Relaxed structures from a DFT study of a vacancy of Si in Si (Fd-3m)

They can include metastable forms and reference structures, such as a clean host or a free molecule. Learned potentials proposed many of the starting structures, and made any amorphous part.

A periodic cell (Si255), relaxed in r2SCAN:
255
Lattice="-10.8885 10.8885 10.8885 10.8885 -10.8885 10.8885 10.8885 10.8885 -10.8885" pbc="T T T"
Si 12.242 9.519 -6.823
Si 9.51 12.244 -6.816
Si 10.876 5.455 -5.457
Si 8.096 8.172 -5.514
Si 10.873 10.872 -5.467
Si 8.163 13.611 -5.448
Si 9.523 4.096 -4.087
Si 14.979 4.116 -4.101
Si 6.786 6.808 -4.107
Si 12.241 6.814 -4.098
Si 9.482 9.519 -4.129
Si 6.795 12.244 -4.1
Si 4.087 14.977 -4.083
Si 10.861 8.168 -2.75
Si 10.89 2.75 -2.72
Si 16.353 2.779 -2.743
Si 8.154 5.455 -2.735
Si 13.611 5.465 -2.732
Si 5.429 8.164 -2.737
Si 8.144 10.872 -2.738
Si 5.451 13.615 -2.727
Si 2.721 16.334 -2.717
Si 4.088 1.365 -1.363
Si 9.549 1.38 -1.358
Si 14.995 1.444 -1.385
Si 6.805 4.088 -1.365
Si 12.249 4.114 -1.362
Si 4.076 6.802 -1.367
Si 9.513 6.814 -1.369
Si 1.368 9.532 -1.367
Si 6.787 9.519 -1.368
Si 12.237 9.516 -1.374
Si 9.509 12.217 -1.368
Si 4.085 12.254 -1.366
Si 1.355 20.42 -1.354
Si 5.456 0.004 -0.003
Si 10.932 0.045 0.018
Si 16.289 0.045 -0.018
Si 21.765 0.004 0.003
Si 2.722 2.722 0
Si 8.174 2.734 0.004
Si 13.61 2.762 0
Si 0.005 5.445 -0.001
Si 5.439 5.445 0.001
Si 10.878 5.465 0
Si 2.722 8.167 0
Si 8.151 8.167 0
Si 0.005 10.888 0.001
Si 5.439 10.888 -0.001
Si 10.878 10.868 0
Si 2.722 13.611 0
Si 8.174 13.599 -0.004
Si 1.356 1.365 1.363
Si 6.824 1.358 1.362
Si 12.226 1.444 1.385
Si 17.672 1.38 1.358
Si -1.361 4.089 1.365
Si 4.085 4.079 1.366
Si 9.51 4.116 1.368
Si 14.972 4.114 1.362
Si 1.368 6.802 1.367
Si 6.787 6.814 1.368
Si 12.236 6.817 1.374
Si -1.343 9.519 1.368
Si 4.076 9.532 1.367
Si 9.513 9.519 1.369
Si 6.805 12.245 1.365
Si 1.359 12.254 1.366
Si 4.088 14.968 1.363
Si 1.355 17.69 1.354
Si 2.721 0 2.717
Si 8.202 -0.01 2.709
Si 13.593 0.045 2.679
Si 19.025 0.002 2.703
Si -0.005 2.726 2.729
Si 5.451 2.718 2.727
Si 16.331 2.75 2.72
Si 10.868 2.779 2.743
Si 2.725 5.44 2.733
Si -2.71 5.455 2.735
Si 8.144 5.461 2.738
Si 13.61 5.465 2.732
Si 0.015 8.164 2.736
Si 5.429 8.17 2.737
Si -2.7 10.872 2.738
Si 2.719 10.893 2.733
Si 8.154 10.878 2.735
Si -0.007 13.615 2.727
Si 5.449 13.607 2.729
Si 2.723 16.334 2.717
Si -0.015 19.052 2.707
Si 10.86 8.165 2.75
Si 12.269 -1.364 4.023
Si 17.586 -1.365 3.975
Si 6.83 -1.363 4.064
Si 4.087 1.356 4.083
Si 9.531 1.372 4.08
Si 14.968 1.38 4.062
Si -4.079 4.096 4.087
Si 1.36 4.086 4.101
Si 6.795 4.089 4.1
Si 12.242 4.116 4.101
Si -1.342 6.808 4.107
Si 4.074 6.806 4.105
Si 9.482 6.814 4.129
Si -4.038 9.52 4.128
Si 1.37 9.527 4.105
Si 6.786 9.525 4.107
Si 12.241 9.519 4.098
Si -1.351 12.244 4.1
Si 4.084 12.247 4.101
Si 9.523 12.237 4.087
Si 1.357 14.977 4.082
Si -1.385 17.696 4.064
Si 2.722 -2.722 5.428
Si 8.237 -2.727 5.374
Si 13.611 -2.722 5.409
Si 5.457 -0.01 5.432
Si 10.902 -0.01 5.409
Si 16.314 0.002 5.414
Si 8.163 2.722 5.448
Si 13.606 2.734 5.437
Si -2.719 13.611 5.448
Si 2.718 2.711 5.451
Si 5.425 5.443 5.474
Si -5.432 5.455 5.457
Si 0.013 5.454 5.479
Si 10.873 5.461 5.467
Si -2.652 8.172 5.514
Si 2.722 8.167 5.479
Si 8.096 8.162 5.515
Si -5.429 10.872 5.467
Si 0.019 10.891 5.474
Si 5.431 10.879 5.48
Si 10.876 10.878 5.457
Si 2.726 13.623 5.451
Si 6.851 -4.075 6.76
Si 12.259 -4.082 6.784
Si 4.091 -1.37 6.79
Si 9.547 -1.363 6.781
Si 14.962 -1.362 6.784
Si 1.354 1.328 6.787
Si 6.809 1.349 6.801
Si 12.249 1.359 6.787
Si -1.358 4.073 6.808
Si 4.079 4.065 6.827
Si 9.51 4.09 6.816
Si -4.059 6.808 6.824
Si 12.242 6.814 6.823
Si -6.798 9.519 6.823
Si 9.503 9.525 6.824
Si -4.066 12.244 6.816
Si 1.364 12.269 6.826
Si 6.802 12.26 6.809
Si 1.38 6.809 6.865
Si 6.696 6.81 6.914
Si -1.253 9.523 6.913
Si 4.064 9.524 6.866
Si 5.472 -2.724 8.138
Si -0.021 2.666 8.145
Si 8.189 -5.427 8.151
Si 13.608 -5.448 8.155
Si 10.904 -2.719 8.152
Si 2.722 -0.021 8.156
Si 8.179 -0.01 8.154
Si 13.613 0.005 8.155
Si 5.442 2.695 8.168
Si 10.884 2.719 8.159
Si 2.704 5.4 8.21
Si 8.136 5.443 8.185
Si -2.687 5.454 8.179
Si -5.43 8.164 8.182
Si 10.874 8.17 8.182
Si -8.166 10.888 8.171
Si -2.692 10.89 8.185
Si 2.74 10.933 8.209
Si 8.131 10.879 8.18
Si -5.44 13.615 8.159
Si 5.256 8.127 8.354
Si 0.187 8.206 8.353
Si 6.823 -6.772 9.52
Si 12.247 -6.809 9.523
Si 4.096 -4.072 9.514
Si 9.545 -4.075 9.52
Si 6.82 -1.37 9.519
Si 4.084 1.33 9.526
Si 9.528 1.356 9.524
Si 1.337 4 9.503
Si -4.065 4.086 9.527
Si 6.784 4.065 9.531
Si 12.245 4.08 9.525
Si -6.799 6.802 9.534
Si -1.301 6.809 9.547
Si 9.505 6.806 9.537
Si -4.061 9.527 9.537
Si 6.744 9.524 9.547
Si 9.509 12.247 9.527
Si 3.8 6.736 9.81
Si 1.641 9.597 9.808
Si 8.159 -8.155 10.884
Si 5.454 -5.423 10.888
Si 2.722 -2.722 10.888
Si 8.182 -2.722 10.888
Si 5.454 -0.02 10.889
Si 2.722 2.683 10.888
Si 8.159 2.711 10.893
Si -5.433 5.44 10.891
Si 0.044 5.4 10.871
Si 5.4 5.4 10.907
Si 10.877 5.44 10.886
Si -8.166 8.167 10.888
Si -2.686 8.166 10.888
Si 8.131 8.167 10.889
Si 1.645 6.736 11.966
Si 3.803 9.597 11.97
Si -1.34 4.065 12.246
Si 9.509 4.086 12.25
Si -4.061 6.806 12.24
Si 6.745 6.809 12.23
Si -6.799 9.531 12.243
Si -1.3 9.524 12.23
Si 9.505 9.527 12.24
Si 6.82 -4.074 12.258
Si 4.096 -1.372 12.262
Si 1.36 1.33 12.25
Si 6.823 1.328 12.257
Si 4.107 4 12.274
Si 0.188 8.127 13.423
Si 5.257 8.206 13.424
Si 5.472 -2.72 13.638
Si 2.722 -0.021 13.621
Si 0.002 2.695 13.609
Si 5.465 2.666 13.632
Si -2.692 5.443 13.591
Si 2.74 5.4 13.567
Si 8.131 5.454 13.597
Si -5.43 8.17 13.595
Si -1.252 6.81 14.863
Si 4.064 6.809 14.912
Si 4.091 -4.074 14.986
Si 4.09 1.328 14.99
Si -4.066 4.09 14.961
Si 1.365 4.065 14.95
Si 6.802 4.073 14.968
Si -6.798 6.814 14.954
Si 2.722 -2.722 16.349
Si -2.719 2.722 16.329
Si 2.726 2.711 16.326
Si 0.019 5.443 16.303
Si -5.429 5.461 16.31
Si 5.431 5.454 16.298
Si 1.357 1.356 17.694
Si -1.351 4.09 17.677
Si 4.084 4.086 17.676
Si -0.007 2.718 19.05

A periodic cell (Si255, net moment 2 μB), relaxed in r2SCAN:
255
Lattice="-10.8885 10.8885 10.8885 10.8885 -10.8885 10.8885 10.8885 10.8885 -10.8885" pbc="T T T"
Si 9.536 9.527 -9.528
Si 10.897 8.169 -8.163
Si 9.541 6.806 -6.797
Si 9.524 12.247 -6.807
Si 8.155 8.164 -5.461
Si 10.896 5.444 -5.437
Si 16.33 5.444 -5.442
Si 9.528 4.083 -4.081
Si 14.971 4.081 -4.082
Si 6.805 6.806 -4.086
Si 12.254 6.806 -4.077
Si 9.519 9.529 -4.093
Si 6.798 12.241 -4.099
Si 5.442 2.724 -2.722
Si 10.886 2.72 -2.72
Si 2.723 5.449 -2.724
Si 8.166 5.446 -2.723
Si 13.612 5.442 -2.717
Si 5.445 8.169 -2.725
Si 10.883 8.167 -2.727
Si 8.166 10.893 -2.728
Si 5.442 13.602 -2.733
Si 4.082 1.363 -1.359
Si 1.366 4.088 -1.36
Si 6.802 4.087 -1.361
Si 12.249 4.078 -1.359
Si 17.694 4.08 -1.361
Si 4.082 6.81 -1.362
Si 9.527 6.804 -1.36
Si 6.808 9.529 -1.363
Si 4.083 12.244 -1.366
Si 6.801 14.968 -1.367
Si 4.081 17.684 -1.371
Si 0.008 0.003 0.004
Si 5.442 0.003 0.004
Si 2.724 2.726 0.004
Si 8.161 2.724 0.002
Si 13.612 2.709 -0.007
Si 19.043 2.704 -0.002
Si 5.442 5.448 0.002
Si 10.887 5.44 0.002
Si 16.334 5.44 0.003
Si 2.716 8.166 0
Si 8.166 8.166 0
Si 13.604 8.166 0
Si 5.442 10.884 -0.001
Si 2.723 13.606 -0.003
Si 8.16 13.609 -0.001
Si 0.008 16.33 -0.003
Si 5.441 16.329 -0.004
Si 12.257 1.328 1.341
Si 4.081 -1.351 1.371
Si 17.673 1.327 1.35
Si 1.364 1.367 1.369
Si 6.801 1.365 1.368
Si 4.083 4.088 1.367
Si 9.53 4.073 1.364
Si 14.968 4.073 1.356
Si 1.356 6.802 1.364
Si 6.808 6.803 1.364
Si 12.245 6.802 1.364
Si -1.361 9.527 1.362
Si 4.082 9.522 1.362
Si 9.527 9.528 1.361
Si 1.365 12.244 1.36
Si 6.802 12.246 1.362
Si -1.348 14.964 1.361
Si 4.082 14.969 1.359
Si 1.365 17.694 1.361
Si 13.623 -0.16 2.562
Si 5.441 -2.718 2.725
Si 2.725 0.021 2.744
Si 8.166 -0.002 2.72
Si 19.051 -0.007 2.715
Si 0.001 2.725 2.73
Si 5.442 2.73 2.734
Si 10.899 2.701 2.713
Si 16.324 2.697 2.707
Si -2.722 5.437 2.727
Si 2.721 5.448 2.73
Si 8.166 5.44 2.729
Si 13.61 5.437 2.719
Si -0.002 8.165 2.726
Si 5.445 8.164 2.726
Si 10.883 8.165 2.727
Si -2.722 10.889 2.721
Si 2.724 10.884 2.725
Si 8.165 10.887 2.723
Si 0.008 13.604 2.723
Si 5.441 13.608 2.722
Si -2.691 16.318 2.738
Si 2.725 16.334 2.721
Si 12.257 -1.381 4.05
Si 17.673 -1.372 4.05
Si 14.958 1.267 3.99
Si 4.082 -4.081 4.085
Si 1.364 -1.354 4.09
Si 6.801 -1.355 4.086
Si 4.08 1.397 4.12
Si 9.528 1.357 4.08
Si 1.36 4.093 4.098
Si 6.798 4.091 4.1
Si 12.249 4.069 4.074
Si 17.687 4.067 4.076
Si -1.359 6.803 4.094
Si 4.08 6.81 4.093
Si 9.52 6.803 4.094
Si 14.971 6.8 4.079
Si 1.361 9.525 4.088
Si 6.805 9.527 4.087
Si -1.36 12.248 4.084
Si 4.083 12.248 4.085
Si -4.077 14.969 4.086
Si 1.363 14.974 4.081
Si 6.8 14.971 4.084
Si 10.885 -5.443 5.441
Si 2.724 -2.719 5.449
Si 8.16 -2.721 5.445
Si 13.612 -2.73 5.431
Si 0.001 0.008 5.448
Si 10.899 -0.01 5.423
Si 16.324 -0.016 5.419
Si -2.722 2.721 5.444
Si 8.166 2.723 5.446
Si 13.612 2.665 5.388
Si 10.889 5.436 5.441
Si 16.33 5.433 5.436
Si -2.728 8.165 5.443
Si -0.002 10.886 5.447
Si 5.447 10.89 5.447
Si -2.72 13.607 5.447
Si 2.721 13.614 5.441
Si -5.442 16.331 5.442
Si 5.442 0.011 5.453
Si 2.724 2.779 5.501
Si 0.011 5.454 5.466
Si 5.436 5.459 5.47
Si 2.724 8.173 5.457
Si 8.155 8.168 5.462
Si 9.528 -6.804 6.806
Si 14.97 -6.804 6.804
Si 6.802 -4.083 6.809
Si 12.249 -4.082 6.8
Si 4.083 -1.356 6.81
Si 9.53 -1.359 6.795
Si 14.968 -1.367 6.796
Si 1.36 1.375 6.815
Si 6.798 1.377 6.814
Si 12.249 1.351 6.791
Si 14.968 4.047 6.77
Si -1.361 4.087 6.809
Si 9.524 4.085 6.808
Si -4.087 6.799 6.802
Si 1.368 6.826 6.839
Si 6.785 6.816 6.839
Si 12.252 6.799 6.799
Si -1.369 9.531 6.808
Si 4.088 9.535 6.814
Si 9.541 9.527 6.799
Si -4.088 12.25 6.805
Si 1.357 12.254 6.801
Si 6.811 12.252 6.804
Si 4.069 4.177 6.9
Si 13.613 5.423 8.145
Si 10.896 -8.16 8.167
Si 8.166 -5.445 8.167
Si 5.442 -2.721 8.17
Si 10.887 -2.721 8.162
Si 2.721 0.007 8.17
Si 8.166 0.006 8.162
Si 13.61 -0.004 8.159
Si 0.01 2.743 8.176
Si 5.436 2.747 8.182
Si 10.889 2.719 8.159
Si -2.723 5.446 8.169
Si 8.163 5.451 8.174
Si -5.447 8.162 8.163
Si -0.003 8.18 8.18
Si 5.427 8.196 8.221
Si 10.896 8.163 8.165
Si -8.164 10.887 8.168
Si -2.731 10.889 8.166
Si 2.716 10.892 8.163
Si 8.197 10.903 8.153
Si 5.447 13.608 8.165
Si 2.734 5.604 8.327
Si 9.541 -9.521 9.529
Si 4.083 -4.085 9.533
Si 9.527 -4.083 9.527
Si 1.356 -1.358 9.525
Si 6.808 -1.359 9.525
Si 12.245 -1.359 9.524
Si -1.358 1.371 9.526
Si 4.08 1.37 9.533
Si 9.52 1.37 9.526
Si 1.368 4.116 9.548
Si 6.785 4.116 9.538
Si 12.253 4.077 9.521
Si -1.363 6.81 9.532
Si 9.536 6.805 9.529
Si -9.523 9.527 9.529
Si -4.09 9.527 9.528
Si 1.362 9.544 9.513
Si 6.849 9.546 9.508
Si -1.37 12.248 9.524
Si 4.088 12.24 9.519
Si 4.055 7.071 9.794
Si 10.882 -5.45 10.89
Si 8.166 -2.723 10.889
Si -0.002 0.004 10.887
Si 5.445 0.003 10.886
Si 10.883 0.004 10.888
Si 2.724 2.735 10.896
Si 8.155 2.739 10.891
Si -0.004 5.457 10.902
Si 5.428 5.497 10.919
Si -8.163 8.166 10.889
Si -2.729 8.166 10.889
Si 8.177 8.166 10.889
Si 5.426 10.834 10.859
Si -0.004 10.876 10.875
Si 4.052 9.26 11.982
Si 4.082 -1.36 12.245
Si 1.36 1.366 12.248
Si 6.805 1.364 12.25
Si -4.091 6.806 12.248
Si -1.362 9.523 12.245
Si 9.519 -6.816 12.252
Si 6.808 -4.086 12.252
Si -1.37 4.085 12.253
Si 4.087 4.092 12.258
Si 1.36 6.789 12.266
Si 6.849 6.785 12.27
Si 5.442 -2.724 13.607
Si 2.723 0.002 13.606
Si -0.003 2.725 13.609
Si 5.447 2.724 13.613
Si -2.732 5.444 13.611
Si 2.716 5.441 13.614
Si 5.426 8.136 13.556
Si -0.004 8.153 13.598
Si 1.365 -1.362 14.967
Si 6.802 -1.361 14.968
Si -1.361 1.361 14.97
Si 4.082 1.362 14.971
Si 1.357 4.078 14.976
Si -1.37 6.802 14.97
Si 4.087 6.796 14.963
Si 2.724 -2.726 16.329
Si 0.007 0 16.327
Si 5.442 0 16.331
Si -2.72 2.725 16.33
Si 2.721 2.719 16.336
Si 4.082 -1.363 17.692
Si 1.362 1.359 17.697

A periodic cell (Si255, net moment 2 μB), relaxed in HSE06:
255
Lattice="-10.8781 10.8781 10.8781 10.8781 -10.8781 10.8781 10.8781 10.8781 -10.8781" pbc="T T T"
Si 9.53 9.518 -9.519
Si 10.889 8.162 -8.155
Si 9.536 6.799 -6.79
Si 9.514 12.235 -6.801
Si 8.146 8.155 -5.46
Si 10.888 5.438 -5.43
Si 16.314 5.439 -5.436
Si 8.158 13.596 -5.441
Si 9.519 4.079 -4.077
Si 14.957 4.077 -4.076
Si 6.799 6.799 -4.082
Si 12.243 6.799 -4.072
Si 9.509 9.52 -4.091
Si 6.79 12.228 -4.099
Si 5.436 2.723 -2.719
Si 10.874 2.717 -2.716
Si 2.721 5.446 -2.722
Si 8.158 5.44 -2.72
Si 13.599 5.436 -2.713
Si 5.44 8.162 -2.724
Si 10.871 8.16 -2.725
Si 8.158 10.883 -2.728
Si 5.436 13.587 -2.733
Si 4.078 1.363 -1.357
Si 1.365 4.086 -1.359
Si 6.795 4.083 -1.359
Si 12.237 4.073 -1.357
Si 17.677 4.076 -1.359
Si 4.079 6.805 -1.361
Si 9.518 6.798 -1.359
Si 6.802 9.521 -1.363
Si 12.232 9.521 -1.363
Si 4.079 12.232 -1.366
Si 6.792 14.953 -1.367
Si 4.076 17.665 -1.372
Si 0.01 0.003 0.004
Si 5.435 0.004 0.005
Si 2.721 2.725 0.004
Si 8.151 2.721 0.003
Si 13.6 2.704 -0.008
Si 19.024 2.699 -0.003
Si 5.437 5.444 0.002
Si 10.876 5.434 0.002
Si 16.318 5.434 0.004
Si 2.712 8.158 0
Si 8.158 8.158 0
Si 13.59 8.158 0
Si 5.437 10.873 -0.002
Si 2.721 13.592 -0.004
Si 8.151 13.596 -0.002
Si 0.01 16.314 -0.003
Si 5.435 16.313 -0.004
Si 12.245 1.322 1.337
Si 17.653 1.32 1.347
Si 4.076 -1.348 1.372
Si 1.364 1.367 1.368
Si 6.792 1.364 1.368
Si 4.079 4.085 1.367
Si 9.521 4.068 1.363
Si 14.954 4.067 1.354
Si 1.354 6.795 1.363
Si 6.802 6.796 1.363
Si 12.232 6.795 1.364
Si -1.36 9.518 1.361
Si 4.079 9.512 1.362
Si 9.518 9.519 1.359
Si 1.365 12.231 1.36
Si 6.795 12.234 1.36
Si -1.342 14.948 1.36
Si 4.078 14.954 1.358
Si 1.365 17.677 1.36
Si 13.609 -0.184 2.536
Si 5.435 -2.715 2.724
Si 2.724 0.025 2.745
Si 8.155 -0.001 2.719
Si 19.034 -0.009 2.711
Si 0.001 2.723 2.729
Si 5.436 2.73 2.734
Si 10.89 2.695 2.71
Si 16.308 2.689 2.702
Si -2.72 5.431 2.725
Si 2.718 5.444 2.729
Si 8.158 5.434 2.728
Si 13.596 5.43 2.715
Si -0.002 8.156 2.725
Si 5.44 8.155 2.725
Si 10.871 8.157 2.725
Si -2.72 10.878 2.718
Si 2.721 10.871 2.723
Si 8.158 10.877 2.72
Si 0.009 13.589 2.721
Si 5.436 13.594 2.72
Si -2.681 16.299 2.738
Si 2.722 16.318 2.719
Si 12.245 -1.383 4.042
Si 17.653 -1.373 4.04
Si 14.94 1.25 3.97
Si 4.078 -4.077 4.083
Si 1.364 -1.352 4.087
Si 6.792 -1.352 4.084
Si 4.074 1.402 4.122
Si 9.517 1.356 4.076
Si 1.359 4.09 4.096
Si 6.79 4.089 4.099
Si 12.237 4.063 4.069
Si 17.668 4.06 4.07
Si -1.357 6.796 4.091
Si 4.076 6.805 4.092
Si 9.509 6.797 4.092
Si 14.957 6.792 4.073
Si 1.359 9.516 4.086
Si 6.799 9.518 4.083
Si -1.359 12.235 4.08
Si 4.079 12.235 4.082
Si -4.071 14.954 4.082
Si 1.362 14.959 4.078
Si 6.792 14.956 4.081
Si 10.874 -5.436 5.437
Si 2.721 -2.716 5.445
Si 8.151 -2.717 5.441
Si 13.6 -2.728 5.424
Si 0.001 0.009 5.442
Si 5.436 0.014 5.45
Si 10.89 -0.01 5.415
Si 16.308 -0.018 5.409
Si 8.158 2.721 5.441
Si 13.599 2.653 5.373
Si 10.879 5.43 5.436
Si 16.314 5.425 5.429
Si -2.727 8.156 5.438
Si 13.599 8.155 5.434
Si -0.004 10.875 5.442
Si 5.443 10.88 5.443
Si -2.717 13.594 5.443
Si 2.719 13.599 5.438
Si -5.435 16.316 5.436
Si 2.721 2.786 5.506
Si 0.012 5.449 5.464
Si 5.43 5.456 5.469
Si 2.722 8.167 5.455
Si 8.146 8.161 5.46
Si 9.519 -6.797 6.799
Si 14.957 -6.796 6.797
Si 6.795 -4.079 6.803
Si 12.237 -4.077 6.793
Si 4.079 -1.353 6.805
Si 9.521 -1.357 6.788
Si 14.954 -1.366 6.787
Si 12.237 1.349 6.783
Si 1.359 1.376 6.81
Si 6.79 1.379 6.809
Si 14.953 4.036 6.756
Si -1.361 4.083 6.802
Si 9.514 4.082 6.802
Si -4.086 6.791 6.795
Si 1.367 6.822 6.837
Si 6.775 6.812 6.839
Si 12.242 6.791 6.792
Si -1.372 9.523 6.801
Si 4.085 9.528 6.81
Si 9.536 9.518 6.79
Si -4.086 12.239 6.798
Si 1.353 12.243 6.794
Si 6.808 12.241 6.796
Si 4.062 4.189 6.909
Si 10.879 2.716 8.15
Si 13.602 5.413 8.133
Si 8.197 10.896 8.141
Si 10.888 -8.15 8.158
Si 8.158 -5.44 8.16
Si 5.437 -2.718 8.164
Si 10.876 -2.718 8.154
Si 2.718 0.009 8.164
Si 8.158 0.008 8.154
Si 13.596 -0.005 8.15
Si 0.012 2.744 8.169
Si 5.43 2.749 8.176
Si -2.723 5.44 8.16
Si 8.156 5.448 8.168
Si -5.443 8.154 8.155
Si -0.008 8.172 8.171
Si 5.424 8.196 8.22
Si 10.889 8.155 8.156
Si -8.156 10.877 8.159
Si -2.732 10.878 8.159
Si 2.714 10.883 8.154
Si 5.443 13.594 8.157
Si 2.731 5.623 8.343
Si 9.536 -9.51 9.519
Si 4.079 -4.081 9.525
Si 9.518 -4.079 9.518
Si 6.802 -1.357 9.516
Si 12.232 -1.356 9.515
Si -1.357 1.371 9.516
Si 4.076 1.372 9.525
Si 9.509 1.372 9.517
Si 1.367 4.117 9.542
Si 6.775 4.119 9.532
Si 12.242 4.072 9.511
Si -1.365 6.803 9.523
Si 9.53 6.799 9.519
Si -9.513 9.518 9.519
Si -4.089 9.517 9.52
Si 1.357 9.534 9.503
Si 6.853 9.541 9.496
Si -1.372 12.236 9.514
Si 4.085 12.226 9.509
Si 4.052 7.106 9.826
Si 5.424 10.816 10.841
Si 10.871 -5.445 10.88
Si 8.158 -2.72 10.878
Si -0.002 0.005 10.876
Si 5.44 0.005 10.875
Si 10.871 0.005 10.877
Si 2.722 2.735 10.887
Si 8.146 2.74 10.881
Si -0.008 5.451 10.892
Si 5.424 5.5 10.916
Si -8.154 8.158 10.878
Si -2.73 8.158 10.878
Si 8.173 8.158 10.878
Si -0.009 10.866 10.865
Si 4.052 9.211 11.931
Si 9.509 -6.811 12.24
Si 6.802 -4.083 12.241
Si 4.079 -1.358 12.232
Si 1.359 1.366 12.236
Si 6.799 1.363 12.238
Si -1.372 4.081 12.243
Si 4.085 4.09 12.248
Si -4.089 6.8 12.237
Si -1.365 9.514 12.234
Si 1.356 6.783 12.254
Si 6.853 6.776 12.261
Si 5.424 8.121 13.536
Si 5.437 -2.722 13.593
Si 2.721 0.003 13.591
Si -0.004 2.722 13.595
Si 5.443 2.723 13.6
Si -2.732 5.439 13.598
Si 2.714 5.434 13.603
Si -0.009 8.145 13.586
Si 4.085 6.789 14.946
Si 1.365 -1.36 14.951
Si 6.795 -1.36 14.954
Si -1.359 1.36 14.955
Si 4.079 1.362 14.955
Si 1.353 4.074 14.963
Si -1.372 6.794 14.956
Si 0.009 0.001 16.309
Si 5.436 0 16.314
Si -2.717 2.723 16.314
Si 2.719 2.718 16.319
Si 4.078 -1.362 17.674
Si 1.362 1.358 17.679
